Relaxed surfaces of CsAuZn2 (R3m)

Miller indices refer to the conventional cell with roughly a = 4.6 Å, c = 20.0 Å. A slab's termination, or an adsorbate's site, needn't be the most stable one. Unless it was free, the lattice is the bulk crystal's, which may come from another functional.

A (0001) slab (2 Au, 2 Cs and 4 Zn atoms), relaxed in RPBE with the first 5 atoms held:
8
Lattice="4.6439 0 0 -2.322 4.0218 0 0 0 26.897" pbc="T T F"
Zn 0 0 6.986
Au 2.322 1.341 7.366
Zn 0 2.681 7.351
Cs 0 0 10.553
Zn 0 2.681 13.844
Au 0 0 14.3
Zn 2.322 1.341 14.251
Cs 0 2.681 17.338

A (0001) slab with H added as an adsorbate (6 Au, 6 Cs, 1 H and 12 Zn atoms), relaxed in RPBE with the first 15 atoms held:
25
Lattice="0 8.0435 0 -6.9659 4.0218 0 0 0 26.897" pbc="T T F"
Zn 0 0 6.986
Zn -2.322 4.022 6.986
Zn -4.644 8.044 6.986
Au -2.322 1.341 7.366
Zn -4.644 2.681 7.351
Zn 0 2.681 7.351
Au -4.644 5.362 7.366
Au 0 5.362 7.366
Zn -2.322 6.703 7.351
Cs 0 0 10.553
Cs -2.322 4.022 10.553
Cs -4.644 8.044 10.553
Zn -4.644 2.681 13.844
Zn 0 2.681 13.844
Zn -2.322 6.703 13.844
Zn -2.321 1.34 14.122
Au -6.965 4.021 14.233
Au -2.322 4.023 14.232
Zn -4.644 5.363 14.186
Zn 0 5.362 14.186
Au -4.645 8.043 14.232
Cs -4.557 2.631 17.327
Cs -0.102 2.631 17.327
Cs -2.329 6.816 17.327
H -2.329 1.345 18.688

A (0001) slab with H added as an adsorbate (6 Au, 6 Cs, 1 H and 12 Zn atoms), relaxed in RPBE with the first 15 atoms held:
25
Lattice="0 8.0435 0 -6.9659 4.0218 0 0 0 26.897" pbc="T T F"
Zn 0 0 6.986
Zn -2.322 4.022 6.986
Zn -4.644 8.044 6.986
Au -2.322 1.341 7.366
Zn -4.644 2.681 7.351
Zn 0 2.681 7.351
Au -4.644 5.362 7.366
Au 0 5.362 7.366
Zn -2.322 6.703 7.351
Cs 0 0 10.553
Cs -2.322 4.022 10.553
Cs -4.644 8.044 10.553
Zn -4.644 2.681 13.844
Zn 0 2.681 13.844
Zn -2.322 6.703 13.844
Au 0 0 14.247
Au -2.322 4.022 14.189
Zn -4.651 5.366 14.169
Au -4.644 8.044 14.247
Zn -6.959 9.388 14.169
Zn -2.322 9.376 14.169
Cs -4.543 2.74 17.326
Cs -0.101 2.74 17.326
Cs -2.322 6.586 17.326
H -2.322 4.022 18.71

A (0001) slab with H added as an adsorbate (6 Au, 6 Cs, 1 H and 12 Zn atoms), relaxed in RPBE with the first 15 atoms held:
25
Lattice="0 8.0435 0 -6.9659 4.0218 0 0 0 26.897" pbc="T T F"
Cs -4.644 2.681 7.065
Cs 0 2.681 7.065
Cs -2.322 6.703 7.065
Au 0 0 10.168
Zn -2.322 1.341 10.22
Au -2.322 4.022 10.168
Zn -4.644 5.362 10.22
Zn 0 5.362 10.22
Au -4.644 8.044 10.168
Zn -4.644 2.681 10.553
Zn 0 2.681 10.553
Zn -2.322 6.703 10.553
Cs 0 0 13.844
Cs -2.322 4.022 13.844
Cs -4.644 8.044 13.844
Au -2.319 1.339 16.866
Zn -4.664 2.693 16.908
Zn 0 2.658 16.908
Au -4.647 5.36 16.866
Au 0 5.366 16.866
Zn -2.302 6.714 16.908
Zn -2.322 4.022 17.303
Zn -4.644 8.044 17.303
Zn 0 0 17.659
H 0 0 19.251
